Relaxed structures: BaAlSnH

The outermost plane of H on both faces of a (11-20) film of BaAlSnH was replaced by F, Cl or I. The film has 20 atoms in its cell. They relaxed, at the in-plane lattice that an earlier step gave it.

A (11-20) film of BaAlSnH, about 11 Å thick (on the ordered crystal's own axes), relaxed in PBEsol:
20
Lattice="5.1658 0 0 0 7.9168 0 0 0 22.1426" pbc="T T F"
H 3.075 2.198 5.363
Sn 2.675 6.418 6.231
Ba 0.146 3.98 6.439
Al 2.872 1.079 6.58
Sn 2.623 2.575 8.747
H 4.79 5.176 8.716
Al 3.007 5.286 8.684
Ba 0.216 7.766 8.828
Al 3.037 1.233 11.071
H 4.797 1.246 11.071
Ba 0.159 3.895 11.071
Sn 2.595 6.476 11.071
Ba 0.216 7.766 13.315
Sn 2.623 2.575 13.395
H 4.79 5.176 13.426
Al 3.007 5.286 13.459
Al 2.872 1.079 15.563
Ba 0.146 3.98 15.703
Sn 2.675 6.418 15.912
H 3.075 2.198 16.779

A (11-20) film of BaAlSnH, about 11 Å thick (on the ordered crystal's own axes), with F for the outermost H, relaxed in PBEsol:
20
Lattice="5.1658 0 0 0 7.9168 0 0 0 24.4212" pbc="T T F"
F 3.548 2.137 6.568
Sn 2.592 6.41 7.375
Ba 0.032 4.011 7.566
Al 2.952 1.027 7.784
Al 2.954 5.308 9.822
Sn 2.519 2.603 9.886
H 4.729 5.19 9.872
Ba 0.2 7.767 9.989
Al 2.975 1.242 12.211
H 4.727 1.269 12.211
Ba 0.091 3.903 12.211
Sn 2.55 6.487 12.211
Ba 0.2 7.767 14.432
Sn 2.519 2.603 14.536
H 4.729 5.19 14.549
Al 2.954 5.308 14.599
Al 2.952 1.027 16.637
Ba 0.032 4.011 16.856
Sn 2.592 6.41 17.046
F 3.548 2.137 17.853

A (11-20) film of BaAlSnH, about 11 Å thick (on the ordered crystal's own axes), with Cl for the outermost H, relaxed in PBEsol:
20
Lattice="5.1658 0 0 0 7.9168 0 0 0 24.4212" pbc="T T F"
Cl 2.79 2.466 6.081
Sn 2.711 6.383 7.365
Ba 0.208 3.958 7.513
Al 2.828 0.996 7.812
Al 3.069 5.273 9.815
Sn 2.651 2.575 9.907
H 4.845 5.143 9.857
Ba 0.234 7.74 9.978
Al 3.079 1.198 12.211
H 4.837 1.221 12.211
Ba 0.185 3.873 12.211
Sn 2.626 6.446 12.211
Ba 0.234 7.74 14.444
Sn 2.651 2.575 14.514
H 4.845 5.143 14.564
Al 3.069 5.273 14.606
Al 2.828 0.996 16.609
Ba 0.208 3.958 16.908
Sn 2.711 6.383 17.057
Cl 2.79 2.466 18.34

A (11-20) film of BaAlSnH, about 11 Å thick (on the ordered crystal's own axes), with I for the outermost H, relaxed in PBEsol:
20
Lattice="5.1658 0 0 0 7.9168 0 0 0 24.4212" pbc="T T F"
I 2.792 2.452 5.609
Sn 2.715 6.369 7.378
Ba 0.21 3.993 7.53
Al 2.834 0.97 7.821
Al 3.066 5.272 9.827
Sn 2.647 2.58 9.895
H 4.84 5.151 9.878
Ba 0.233 7.742 9.981
Al 3.079 1.198 12.211
H 4.836 1.223 12.211
Ba 0.186 3.875 12.211
Sn 2.621 6.451 12.211
Ba 0.233 7.742 14.44
Sn 2.647 2.58 14.526
H 4.84 5.151 14.543
Al 3.066 5.272 14.595
Al 2.834 0.97 16.6
Ba 0.21 3.993 16.891
Sn 2.715 6.369 17.043
I 2.792 2.452 18.812
